Relaxed structures from a DFT study of these cases:
- the reaction Al(acnac)2* + Hacnac(g) → Al(acnac)3* + H* (on O) (acnac = 4-iminopent-2-en-2-olate) at a top Al atom (originally bonded to 3 O) on bare amorphous Al2O3
- the reaction Al(acnac)3* + 3 H* (on O) → Al vacancy holding 3 H + Al(acnac)3(g) (acnac = 4-iminopent-2-en-2-olate) at a top Al atom (originally bonded to 3 O) on bare amorphous Al2O3
- the reaction Al* + 3 Hacnac(g) → Al vacancy holding 3 H + Al(acnac)3(g) (acnac = 4-iminopent-2-en-2-olate) at a top Al atom (originally bonded to 3 O) on bare amorphous Al2O3
- a top Al atom (originally bonded to 3 O) carrying 2 acnac (the surface has 2 H on its O atoms; acnac = 4-iminopent-2-en-2-olate) on bare amorphous Al2O3
- a top Al atom (originally bonded to 3 O) carrying 3 acnac (the surface has 3 H on its O atoms; acnac = 4-iminopent-2-en-2-olate) on bare amorphous Al2O3

They can include metastable forms and reference structures, such as a clean host or a free molecule. Learned potentials proposed many of the starting structures, and made any amorphous part.

A slab (Al36C15H33N3O60), relaxed in r2SCAN+rVV10 with the first 52 atoms held:
147
Lattice="10.3634 0 0 -0.0736 10.699 0 0 0 30" pbc="T T F"
H 0.559 4.656 6
H 9.607 0.713 6.199
H 5.632 10.403 6.731
O 0.467 5.129 6.829
O 9.748 10.666 6.761
H 9.216 6.821 7.071
O 5.081 10.394 7.52
H 5.85 3.325 7.611
H 1.074 0.032 7.696
O 8.667 6.339 7.703
O 9.895 2.857 7.856
O 7.309 9.059 7.923
O 7.394 1.112 8.008
O 5.21 2.731 8.013
O 2.407 3.369 8.13
Al 9.449 4.684 8.081
Al 1.776 5.05 8.104
O 2.843 6.349 8.106
Al 8.641 10.293 8.097
O 1.708 0.529 8.281
Al 1.059 2.227 8.485
Al 5.694 1.061 8.626
O 7.882 4.029 8.639
O 9.609 8.793 8.656
Al 8.473 2.212 8.85
Al 5.698 9.097 8.78
Al 8.071 7.672 8.858
O 3.776 9.044 9.201
Al 3.864 3.176 9.336
O 0.419 4.942 9.326
O 9.387 0.712 9.424
Al 3.141 7.388 9.432
O 4.031 1.361 9.509
O 6.329 7.542 9.528
Al 2.936 10.63 9.5
O 5.972 10.427 9.972
Al 6.879 4.149 10.114
O 0.801 2.328 10.245
O 5.134 4.168 10.174
Al 10.305 8.272 10.16
O 1.593 7.613 10.329
O 9.011 7.104 10.36
O 7.605 2.534 10.503
O 2.728 4.054 10.619
Al 0.226 0.58 10.739
O 4.096 6.629 10.674
Al 0.954 4.024 10.781
O 1.936 10.629 10.955
O 7.274 5.504 11.122
Al 5.875 6.843 11.183
O 9.971 9.604 11.252
Al 4.009 4.947 11.604
Al 5.891 10.136 11.676
Al 8.948 6.026 11.807
Al 8.13 1.887 12.019
O 10.121 4.597 12.018
Al 1.881 7.178 12.048
O 9.811 1.372 12.178
O 6.26 8.413 12.153
O 7.31 0.352 12.403
O 0.154 7.319 12.491
O 2.482 5.623 12.628
O 5.217 5.925 12.627
O 4.404 10.551 12.597
O 4.526 3.45 12.697
Al 2.49 10.369 12.669
O 2.65 8.506 12.937
Al 10.095 8.972 12.89
O 2.273 1.404 13.343
O 7.541 2.776 13.397
O 8.523 5.871 13.57
O 0.807 10.189 13.568
Al 0.421 1.283 13.689
Al 3.447 2.589 13.814
Al 5.924 3.226 13.799
Al 6.912 8.383 13.808
O 8.568 9.012 13.764
Al 9.82 4.568 13.939
Al 7.932 10.671 14.015
O 0.111 2.928 14.323
Al 5.125 6.052 14.331
Al 4.901 0.035 14.355
Al 2.392 5.335 14.383
O 4.959 1.802 14.56
O 6.412 9.968 14.613
Al 2.843 8.324 14.729
O 9.247 0.866 14.784
O 0.712 5.6 14.803
O 6.423 7.11 14.816
O 2.959 3.828 14.877
O 6.034 4.623 14.902
O 3.541 6.645 14.912
H 0.537 6.531 15.075
O 3.635 9.792 15.143
Al 7.62 5.602 15.153
O 8.746 4.247 15.436
Al 9.048 2.531 15.491
O 1.295 8.075 15.531
H 0.747 8.865 15.522
H 6.475 2.263 16.275
N 7.417 1.937 16.473
H 4.265 2.669 16.748
O 7.953 6.33 16.738
H 7.486 7.15 16.901
O 10.02 2.226 17.106
H 2.153 2.523 17.141
H 5.121 4.158 17.143
H 1.425 0.172 17.215
C 7.44 0.95 17.322
H 5.294 0.737 17.381
C 4.4 3.431 17.513
H 6.136 9.947 17.63
C 9.889 1.005 17.654
N 1.985 3.363 17.681
C 6.186 0.32 17.841
C 8.681 0.392 17.769
H 8.47 5.124 17.846
C 3.091 4.061 17.852
H 1.521 8.003 17.937
C 0.785 0.342 18.091
Al 0.24 3.758 18.291
H 8.577 10.126 18.259
H 4.81 2.966 18.416
C 3.083 5.374 18.354
H 4.021 5.905 18.418
N 8.808 4.368 18.471
O 0.746 5.494 18.563
C 1.906 6.056 18.597
H 0.505 10.079 18.554
H 6.494 5.41 18.716
H 1.337 0.973 18.788
C 1.897 7.527 18.848
H 6.126 0.438 18.926
H 2.892 7.915 19.06
C 8.037 4.139 19.491
C 6.77 4.928 19.652
H 1.215 7.764 19.666
O 0.242 2.845 19.845
H 5.95 4.305 20.009
H 6.934 5.703 20.406
C 8.368 3.206 20.521
C 9.605 2.627 20.652
H 7.623 3.002 21.278
H 10.218 0.72 21.353
C 9.914 1.684 21.771
H 0.399 2.062 22.344
H 9.063 1.537 22.433

A slab (Al36C15H33N3O60), relaxed in r2SCAN+rVV10 with the first 52 atoms held:
147
Lattice="10.3634 0 0 -0.0736 10.699 0 0 0 30" pbc="T T F"
H 0.559 4.656 6
H 9.607 0.713 6.199
H 5.632 10.403 6.731
O 0.467 5.129 6.829
O 9.748 10.666 6.761
H 9.216 6.821 7.071
O 5.081 10.394 7.52
H 5.85 3.325 7.611
H 1.074 0.032 7.696
O 8.667 6.339 7.703
O 9.895 2.857 7.856
O 7.309 9.059 7.923
O 7.394 1.112 8.008
O 5.21 2.731 8.013
O 2.407 3.369 8.13
Al 9.449 4.684 8.081
Al 1.776 5.05 8.104
O 2.843 6.349 8.106
Al 8.641 10.293 8.097
O 1.708 0.529 8.281
Al 1.059 2.227 8.485
Al 5.694 1.061 8.626
O 7.882 4.029 8.639
O 9.609 8.793 8.656
Al 8.473 2.212 8.85
Al 5.698 9.097 8.78
Al 8.071 7.672 8.858
O 3.776 9.044 9.201
Al 3.864 3.176 9.336
O 0.419 4.942 9.326
O 9.387 0.712 9.424
Al 3.141 7.388 9.432
O 4.031 1.361 9.509
O 6.329 7.542 9.528
Al 2.936 10.63 9.5
O 5.972 10.427 9.972
Al 6.879 4.149 10.114
O 0.801 2.328 10.245
O 5.134 4.168 10.174
Al 10.305 8.272 10.16
O 1.593 7.613 10.329
O 9.011 7.104 10.36
O 7.605 2.534 10.503
O 2.728 4.054 10.619
Al 0.226 0.58 10.739
O 4.096 6.629 10.674
Al 0.954 4.024 10.781
O 1.936 10.629 10.955
O 7.274 5.504 11.122
Al 5.875 6.843 11.183
O 9.971 9.604 11.252
Al 4.009 4.947 11.604
Al 5.902 10.086 11.698
Al 8.917 6.063 11.771
Al 8.094 1.804 12.006
Al 1.905 7.194 12.045
O 10.107 4.656 12.06
O 6.365 8.374 12.128
O 9.798 1.398 12.164
O 7.308 0.29 12.431
O 0.187 7.334 12.496
O 2.507 5.632 12.626
O 5.218 5.992 12.648
O 4.438 10.538 12.629
O 4.511 3.512 12.721
Al 2.525 10.414 12.685
O 2.644 8.528 12.929
Al 10.157 8.996 12.909
O 2.252 1.466 13.288
O 7.504 2.723 13.433
O 8.229 6.374 13.378
O 0.833 10.237 13.547
Al 7.316 7.878 13.558
Al 0.406 1.264 13.692
Al 3.418 2.621 13.827
O 8.63 9.024 13.804
Al 5.869 3.275 13.874
Al 10.122 4.569 13.903
Al 7.848 10.574 14.084
O 0.094 2.901 14.311
Al 4.926 0.082 14.427
Al 2.52 5.398 14.395
Al 5.191 6.175 14.358
O 4.898 1.867 14.551
O 9.129 0.93 14.739
Al 2.82 8.391 14.717
O 0.834 5.665 14.758
Al 8.662 2.671 14.919
O 2.926 3.851 14.909
O 6.081 4.725 14.866
O 3.593 6.729 14.923
O 6.448 7.239 14.937
O 6.414 10.245 14.927
O 8.753 4.43 15.004
H 0.687 6.624 15.03
O 3.549 9.884 15.112
Al 7.669 5.795 15.216
O 1.209 8.082 15.37
H 9.319 7.701 15.524
O 8.953 6.931 15.964
H 7.35 1.245 16.24
H 0.982 8.212 16.301
N 7.411 2.253 16.395
H 2.031 3.237 16.836
H 5.786 0.461 17.177
H 4.483 1.655 17.185
C 6.405 2.549 17.204
O 7.493 5.511 17.155
H 9.563 4.111 17.302
H 7.808 8.855 17.342
C 5.474 1.422 17.583
N 10.069 4.924 17.634
H 0.698 2.536 17.785
C 1.492 3.284 17.791
C 6.005 3.771 17.814
C 6.47 5.061 17.834
Al 9.099 6.618 17.782
C 0.942 4.667 17.946
H 2.76 8.708 17.919
H 5.348 6.841 17.965
O 0.369 7.51 18.016
N 8.157 8.309 18.125
H 7.836 0.154 18.308
H 5.118 3.639 18.422
C 1.831 5.69 18.383
C 1.518 7.029 18.383
H 2.199 3.05 18.588
C 5.747 6.084 18.648
H 5.38 1.35 18.668
H 2.832 5.397 18.665
C 2.524 8.068 18.776
H 4.937 5.65 19.228
H 3.447 7.632 19.152
H 6.444 6.596 19.312
C 8.204 8.973 19.252
C 7.832 10.423 19.305
H 2.087 8.715 19.54
O 8.835 6.189 19.586
H 6.873 10.55 19.814
H 8.648 0.283 19.876
C 8.58 8.357 20.469
C 8.83 7.002 20.582
H 8.608 8.967 21.361
H 10.087 5.906 21.896
C 9.102 6.377 21.917
H 8.375 5.581 22.097
H 9.062 7.098 22.731

A slab (Al36C15H33N3O60), relaxed in r2SCAN+rVV10 with the first 52 atoms held:
147
Lattice="10.3634 0 0 -0.0736 10.699 0 0 0 30" pbc="T T F"
H 0.559 4.656 6
H 9.607 0.713 6.199
H 5.632 10.403 6.731
O 0.467 5.129 6.829
O 9.748 10.666 6.761
H 9.216 6.821 7.071
O 5.081 10.394 7.52
H 5.85 3.325 7.611
H 1.074 0.032 7.696
O 8.667 6.339 7.703
O 9.895 2.857 7.856
O 7.309 9.059 7.923
O 7.394 1.112 8.008
O 5.21 2.731 8.013
O 2.407 3.369 8.13
Al 9.449 4.684 8.081
Al 1.776 5.05 8.104
O 2.843 6.349 8.106
Al 8.641 10.293 8.097
O 1.708 0.529 8.281
Al 1.059 2.227 8.485
Al 5.694 1.061 8.626
O 7.882 4.029 8.639
O 9.609 8.793 8.656
Al 8.473 2.212 8.85
Al 5.698 9.097 8.78
Al 8.071 7.672 8.858
O 3.776 9.044 9.201
Al 3.864 3.176 9.336
O 0.419 4.942 9.326
O 9.387 0.712 9.424
Al 3.141 7.388 9.432
O 4.031 1.361 9.509
O 6.329 7.542 9.528
Al 2.936 10.63 9.5
O 5.972 10.427 9.972
Al 6.879 4.149 10.114
O 0.801 2.328 10.245
O 5.134 4.168 10.174
Al 10.305 8.272 10.16
O 1.593 7.613 10.329
O 9.011 7.104 10.36
O 7.605 2.534 10.503
O 2.728 4.054 10.619
Al 0.226 0.58 10.739
O 4.096 6.629 10.674
Al 0.954 4.024 10.781
O 1.936 10.629 10.955
O 7.274 5.504 11.122
Al 5.875 6.843 11.183
O 9.971 9.604 11.252
Al 4.009 4.947 11.604
Al 5.9 10.102 11.693
Al 8.921 6.073 11.772
Al 8.103 1.806 12.018
Al 1.903 7.2 12.044
O 10.105 4.656 12.061
O 6.337 8.386 12.106
O 9.816 1.409 12.159
O 7.328 0.28 12.406
O 0.179 7.333 12.494
O 2.478 5.629 12.629
O 5.203 5.981 12.649
O 4.445 10.569 12.62
O 4.504 3.496 12.734
Al 2.547 10.4 12.694
O 2.67 8.516 12.923
Al 10.129 8.994 12.896
O 2.258 1.447 13.3
O 8.199 6.434 13.356
O 7.492 2.638 13.506
Al 7.27 7.947 13.549
O 0.845 10.191 13.569
Al 0.426 1.24 13.689
O 8.617 9.038 13.795
Al 3.401 2.624 13.862
Al 5.862 3.245 13.882
Al 10.155 4.534 13.891
Al 7.85 10.597 14.079
O 0.152 2.888 14.33
Al 4.922 0.1 14.426
Al 2.469 5.419 14.399
Al 5.134 6.177 14.361
O 4.89 1.879 14.604
O 9.203 0.888 14.675
Al 2.821 8.4 14.725
O 0.78 5.699 14.786
O 2.894 3.88 14.904
O 8.723 4.41 14.876
O 6.06 4.72 14.862
O 3.545 6.733 14.932
O 6.396 7.246 14.878
O 6.402 10.216 14.874
Al 8.77 2.633 14.981
Al 7.617 5.742 14.992
H 0.568 6.626 15.073
O 3.516 9.919 15.06
O 1.268 8.116 15.531
H 0.749 8.926 15.554
O 8.473 6.616 16.309
H 8.075 7.491 16.404
H 7.183 1.565 16.535
N 7.982 2.185 16.673
H 4.053 4.194 16.985
H 8.16 10.297 17.363
H 0.21 7.511 17.452
H 5.754 9.477 17.451
C 8.789 1.657 17.61
O 9.499 4.515 17.582
H 5.205 3.07 17.709
H 7.189 3.901 17.785
C 4.71 4.031 17.843
N 6.985 4.879 17.962
C 5.704 5.142 17.991
C 9.949 2.267 18.098
C 10.245 3.643 18.112
C 5.217 6.46 18.14
H 4.147 6.616 18.086
C 8.408 0.32 18.166
H 1.69 4.741 18.161
Al 8.526 6.066 18.157
H 1.753 8.793 18.243
N 10.107 7.211 18.304
C 6.033 7.565 18.316
H 4.337 8.902 18.34
C 5.425 8.934 18.343
O 7.318 7.524 18.433
H 7.463 0.416 18.706
H 0.233 1.639 18.696
H 4.078 3.984 18.733
C 1.108 4.112 18.838
H 9.076 10.619 18.853
H 1.725 3.288 19.19
H 5.775 9.481 19.22
C 1.501 8.584 19.284
C 0.32 7.661 19.388
H 0.813 4.74 19.682
H 2.37 8.144 19.78
H 1.292 9.527 19.795
O 8.679 5.669 19.971
C 10.252 7.282 20.681
C 9.302 6.299 20.902
H 0.379 7.729 21.535
C 8.959 5.869 22.296
H 9.147 4.798 22.399
H 7.89 6.018 22.464
H 9.525 6.411 23.051

A slab (Al36C15H33N3O60), relaxed in r2SCAN+rVV10 with the first 52 atoms held:
147
Lattice="10.3634 0 0 -0.0736 10.699 0 0 0 30" pbc="T T F"
H 0.559 4.656 6
H 9.607 0.713 6.199
H 5.632 10.403 6.731
O 0.467 5.129 6.829
O 9.748 10.666 6.761
H 9.216 6.821 7.071
O 5.081 10.394 7.52
H 5.85 3.325 7.611
H 1.074 0.032 7.696
O 8.667 6.339 7.703
O 9.895 2.857 7.856
O 7.309 9.059 7.923
O 7.394 1.112 8.008
O 5.21 2.731 8.013
O 2.407 3.369 8.13
Al 9.449 4.684 8.081
Al 1.776 5.05 8.104
O 2.843 6.349 8.106
Al 8.641 10.293 8.097
O 1.708 0.529 8.281
Al 1.059 2.227 8.485
Al 5.694 1.061 8.626
O 7.882 4.029 8.639
O 9.609 8.793 8.656
Al 8.473 2.212 8.85
Al 5.698 9.097 8.78
Al 8.071 7.672 8.858
O 3.776 9.044 9.201
Al 3.864 3.176 9.336
O 0.419 4.942 9.326
O 9.387 0.712 9.424
Al 3.141 7.388 9.432
O 4.031 1.361 9.509
O 6.329 7.542 9.528
Al 2.936 10.63 9.5
O 5.972 10.427 9.972
Al 6.879 4.149 10.114
O 0.801 2.328 10.245
O 5.134 4.168 10.174
Al 10.305 8.272 10.16
O 1.593 7.613 10.329
O 9.011 7.104 10.36
O 7.605 2.534 10.503
O 2.728 4.054 10.619
Al 0.226 0.58 10.739
O 4.096 6.629 10.674
Al 0.954 4.024 10.781
O 1.936 10.629 10.955
O 7.274 5.504 11.122
Al 5.875 6.843 11.183
O 9.971 9.604 11.252
Al 4.009 4.947 11.604
Al 5.897 10.103 11.694
Al 8.926 6.074 11.773
Al 8.101 1.805 12.016
Al 1.902 7.198 12.044
O 10.107 4.656 12.063
O 6.338 8.387 12.102
O 9.814 1.411 12.158
O 7.323 0.282 12.411
O 0.177 7.331 12.489
O 2.48 5.627 12.631
O 5.207 5.976 12.646
O 4.443 10.569 12.625
O 4.503 3.496 12.735
Al 2.542 10.405 12.689
O 2.667 8.52 12.917
Al 10.139 8.993 12.904
O 2.26 1.455 13.298
O 8.204 6.432 13.362
O 7.49 2.646 13.5
Al 7.276 7.947 13.54
O 0.85 10.202 13.558
Al 0.426 1.243 13.687
O 8.618 9.04 13.793
Al 3.403 2.626 13.864
Al 5.859 3.248 13.881
Al 10.159 4.544 13.897
Al 7.848 10.597 14.083
O 0.149 2.892 14.329
Al 4.918 0.097 14.431
Al 2.471 5.416 14.402
Al 5.13 6.184 14.355
O 4.891 1.879 14.607
O 9.199 0.893 14.676
Al 2.808 8.405 14.717
O 0.787 5.689 14.796
O 2.91 3.88 14.918
O 8.722 4.414 14.879
O 6.053 4.723 14.867
O 3.546 6.737 14.923
O 6.392 7.255 14.864
O 6.403 10.229 14.888
Al 8.761 2.637 14.963
Al 7.607 5.738 14.987
H 0.629 6.628 15.13
O 3.516 9.913 15.074
O 1.266 8.045 15.485
H 0.718 8.757 15.817
O 8.354 6.563 16.389
H 7.121 1.583 16.489
H 7.992 7.454 16.458
N 7.928 2.19 16.64
H 4.135 4.05 16.909
H 5.673 9.336 17.401
H 8.317 10.264 17.394
C 8.703 1.67 17.602
O 9.495 4.538 17.578
H 5.246 2.95 17.732
H 1.828 4.311 17.695
C 4.725 3.904 17.818
H 7.192 3.819 17.914
C 10.243 3.626 18.033
C 5.684 5.032 18.035
H 4.101 6.481 17.996
C 9.879 2.265 18.076
N 6.969 4.788 18.117
C 5.167 6.343 18.13
H 1.884 8.323 18.118
C 8.301 0.34 18.163
Al 8.478 6.034 18.207
O 9.897 7.253 18.324
C 5.954 7.463 18.344
H 4.242 8.78 18.279
C 5.329 8.824 18.307
H 7.248 0.364 18.448
O 7.227 7.44 18.547
C 1.22 4.032 18.561
H 0.773 9.584 18.61
H 0.164 1.625 18.661
H 4.025 3.851 18.654
H 8.891 0.046 19.028
C 1.283 8.681 18.958
H 1.727 3.23 19.095
H 1.129 4.917 19.195
H 5.655 9.407 19.17
C 0.266 7.633 19.299
H 1.929 8.932 19.797
N 8.779 5.593 20.097
H 8.172 4.899 20.517
C 0.172 7.13 20.589
C 9.61 6.131 20.958
H 0.837 7.518 21.349
C 9.608 5.681 22.391
H 8.856 4.913 22.57
H 0.225 5.283 22.662
H 9.412 6.527 23.052

A slab (Al36C15H33N3O60), relaxed in r2SCAN+rVV10 with the first 52 atoms held:
147
Lattice="10.3634 0 0 -0.0736 10.699 0 0 0 30" pbc="T T F"
H 0.559 4.656 6
H 9.607 0.713 6.199
H 5.632 10.403 6.731
O 0.467 5.129 6.829
O 9.748 10.666 6.761
H 9.216 6.821 7.071
O 5.081 10.394 7.52
H 5.85 3.325 7.611
H 1.074 0.032 7.696
O 8.667 6.339 7.703
O 9.895 2.857 7.856
O 7.309 9.059 7.923
O 7.394 1.112 8.008
O 5.21 2.731 8.013
O 2.407 3.369 8.13
Al 9.449 4.684 8.081
Al 1.776 5.05 8.104
O 2.843 6.349 8.106
Al 8.641 10.293 8.097
O 1.708 0.529 8.281
Al 1.059 2.227 8.485
Al 5.694 1.061 8.626
O 7.882 4.029 8.639
O 9.609 8.793 8.656
Al 8.473 2.212 8.85
Al 5.698 9.097 8.78
Al 8.071 7.672 8.858
O 3.776 9.044 9.201
Al 3.864 3.176 9.336
O 0.419 4.942 9.326
O 9.387 0.712 9.424
Al 3.141 7.388 9.432
O 4.031 1.361 9.509
O 6.329 7.542 9.528
Al 2.936 10.63 9.5
O 5.972 10.427 9.972
Al 6.879 4.149 10.114
O 0.801 2.328 10.245
O 5.134 4.168 10.174
Al 10.305 8.272 10.16
O 1.593 7.613 10.329
O 9.011 7.104 10.36
O 7.605 2.534 10.503
O 2.728 4.054 10.619
Al 0.226 0.58 10.739
O 4.096 6.629 10.674
Al 0.954 4.024 10.781
O 1.936 10.629 10.955
O 7.274 5.504 11.122
Al 5.875 6.843 11.183
O 9.971 9.604 11.252
Al 4.009 4.947 11.604
Al 5.944 10.171 11.703
Al 8.904 6.004 11.786
Al 8.154 1.889 12.026
O 10.079 4.581 11.969
Al 1.896 7.204 12.042
O 6.302 8.422 12.147
O 9.835 1.367 12.193
O 7.272 0.443 12.569
O 2.464 5.627 12.607
O 5.215 5.94 12.622
O 0.167 7.348 12.579
O 4.419 10.575 12.57
O 4.51 3.485 12.732
Al 2.53 10.367 12.658
O 2.733 8.491 12.896
Al 10.05 9.028 12.91
O 7.653 3.02 13.259
O 2.297 1.428 13.369
O 0.883 10.158 13.506
O 8.483 5.783 13.562
Al 0.473 1.234 13.701
Al 5.985 3.275 13.744
Al 9.682 4.436 13.808
Al 6.912 8.409 13.827
O 8.546 9.093 13.821
Al 3.461 2.616 13.884
H 0.366 6.43 14.163
Al 4.886 0.041 14.333
Al 7.934 0.076 14.311
O 0.008 2.903 14.329
Al 5.114 6.037 14.328
Al 2.341 5.323 14.353
O 4.997 1.824 14.546
O 0.591 5.569 14.59
O 6.319 9.881 14.642
Al 2.872 8.321 14.685
O 6.416 7.1 14.828
O 9.519 0.714 14.871
O 2.873 3.834 14.934
O 6.031 4.628 14.879
O 3.515 6.619 14.902
O 3.574 9.836 15.089
Al 7.612 5.712 15.205
Al 9.016 2.379 15.435
H 0.92 9.014 15.43
O 7.434 1.439 15.512
O 1.312 8.133 15.471
H 6.52 1.73 15.612
O 8.595 4.175 15.62
H 9.74 7.366 15.606
N 8.836 7.128 16.016
H 0.202 5.398 16.641
H 9.505 9.804 16.634
C 8.576 7.911 17.019
O 7.155 5.536 17.138
O 9.451 2.515 17.271
H 5.999 3.303 17.384
C 9.508 9.016 17.396
Al 8.481 4.219 17.511
N 10.175 5.152 17.549
H 1.946 6.723 17.531
H 0.165 8.634 17.46
N 6.905 2.998 17.733
H 2.589 5.101 17.744
H 5.716 0.161 17.83
H 0.822 0.61 17.829
C 6.795 6.538 17.933
C 7.426 7.732 17.857
H 4.771 1.61 18.214
C 9.352 1.602 18.245
C 2.006 5.888 18.235
C 6.907 1.846 18.318
H 4.809 5.936 18.308
H 9.217 9.453 18.346
C 5.659 1.04 18.481
C 0.636 5.36 18.538
H 7.152 8.525 18.538
C 0.297 1.051 18.681
C 8.148 1.273 18.779
C 5.695 6.223 18.881
H 0.912 1.885 19.034
H 2.53 6.205 19.136
O 8.446 4.349 19.364
H 0.198 0.313 19.474
H 8.105 0.487 19.521
H 5.563 0.673 19.506
H 5.981 5.365 19.496
H 5.45 7.072 19.518
C 0.269 5.078 19.879
C 9.378 4.616 20.218
H 0.984 5.271 20.666
C 8.995 4.39 21.648
H 8.706 3.344 21.78
H 8.117 4.993 21.887
H 9.8 4.635 22.338

A slab (Al36C15H33N3O60), relaxed in r2SCAN+rVV10 with the first 52 atoms held:
147
Lattice="10.3634 0 0 -0.0736 10.699 0 0 0 30" pbc="T T F"
H 0.559 4.656 6
H 9.607 0.713 6.199
H 5.632 10.403 6.731
O 0.467 5.129 6.829
O 9.748 10.666 6.761
H 9.216 6.821 7.071
O 5.081 10.394 7.52
H 5.85 3.325 7.611
H 1.074 0.032 7.696
O 8.667 6.339 7.703
O 9.895 2.857 7.856
O 7.309 9.059 7.923
O 7.394 1.112 8.008
O 5.21 2.731 8.013
O 2.407 3.369 8.13
Al 9.449 4.684 8.081
Al 1.776 5.05 8.104
O 2.843 6.349 8.106
Al 8.641 10.293 8.097
O 1.708 0.529 8.281
Al 1.059 2.227 8.485
Al 5.694 1.061 8.626
O 7.882 4.029 8.639
O 9.609 8.793 8.656
Al 8.473 2.212 8.85
Al 5.698 9.097 8.78
Al 8.071 7.672 8.858
O 3.776 9.044 9.201
Al 3.864 3.176 9.336
O 0.419 4.942 9.326
O 9.387 0.712 9.424
Al 3.141 7.388 9.432
O 4.031 1.361 9.509
O 6.329 7.542 9.528
Al 2.936 10.63 9.5
O 5.972 10.427 9.972
Al 6.879 4.149 10.114
O 0.801 2.328 10.245
O 5.134 4.168 10.174
Al 10.305 8.272 10.16
O 1.593 7.613 10.329
O 9.011 7.104 10.36
O 7.605 2.534 10.503
O 2.728 4.054 10.619
Al 0.226 0.58 10.739
O 4.096 6.629 10.674
Al 0.954 4.024 10.781
O 1.936 10.629 10.955
O 7.274 5.504 11.122
Al 5.875 6.843 11.183
O 9.971 9.604 11.252
Al 4.009 4.947 11.604
Al 8.937 5.959 11.639
Al 5.932 10.043 11.728
Al 8.057 1.821 12.022
O 10.105 4.65 11.994
Al 1.933 7.242 12.034
O 9.762 1.391 12.136
O 6.462 8.302 12.202
O 7.3 0.283 12.486
O 0.26 7.412 12.522
O 2.492 5.666 12.611
O 5.243 6 12.648
Al 2.498 10.456 12.687
O 4.447 10.524 12.652
O 4.489 3.549 12.842
O 2.697 8.576 12.9
Al 10.127 9.029 12.904
O 2.149 1.524 13.269
O 7.468 2.857 13.336
O 8.505 6.195 13.337
Al 7.473 7.618 13.596
O 0.787 10.271 13.601
Al 0.31 1.377 13.676
Al 3.32 2.674 13.844
Al 9.692 4.799 13.916
O 8.617 8.95 13.861
Al 5.853 3.108 14.137
Al 7.819 10.516 14.141
O 10.192 3.07 14.216
Al 2.339 5.39 14.347
Al 5.131 6.111 14.344
Al 4.881 0.056 14.464
O 4.678 1.803 14.62
O 9.103 0.94 14.723
O 0.638 5.754 14.747
Al 2.858 8.363 14.667
H 0.503 6.732 14.777
Al 8.523 2.676 14.902
O 2.677 3.85 14.937
O 3.517 6.683 14.908
O 5.781 4.636 15.033
O 6.558 7.008 14.985
O 6.382 10.333 15.024
O 3.546 9.83 15.168
O 8.529 4.471 15.327
H 0.824 9.057 15.272
O 1.239 8.188 15.377
O 6.971 2.407 15.782
H 6.723 1.479 15.908
Al 7.185 5.472 15.879
H 1.029 0.859 16.396
H 2.229 2.186 16.407
H 9.09 8.914 16.466
H 1.442 4.137 16.822
H 0.988 7.106 16.809
C 1.456 1.679 16.98
O 8.493 6.448 17.017
N 0.585 3.932 17.334
C 0.386 2.631 17.42
N 6.088 5.425 17.485
C 8.794 8.795 17.512
H 5.437 4.652 17.572
C 8.006 7.542 17.647
H 2.119 9.052 17.63
N 0.803 6.686 17.726
H 3.339 7.811 17.662
H 8.197 9.653 17.813
H 1.913 1.219 17.862
C 9.562 2.077 17.941
Al 9.8 5.329 17.931
H 9.491 1.001 17.997
H 9.711 8.754 18.104
H 6.396 2.472 18.249
C 8.477 2.838 18.339
O 8.448 4.12 18.268
C 6.844 7.49 18.347
C 2.556 8.279 18.265
C 6 6.331 18.404
C 1.519 7.265 18.659
H 7.319 1.111 18.91
C 7.24 2.197 18.882
H 6.526 8.378 18.877
H 3.013 8.749 19.134
H 4.183 5.571 19.277
C 5.043 6.187 19.543
O 9.781 5.647 19.735
H 7.054 2.574 19.891
H 4.695 7.155 19.899
C 1.317 7.009 20.038
H 5.572 5.704 20.37
C 0.257 6.26 20.502
H 1.957 7.503 20.755
C -0.021 6.127 21.966
H -0.019 5.069 22.24
H 9.339 6.505 22.175
H 0.703 6.662 22.576
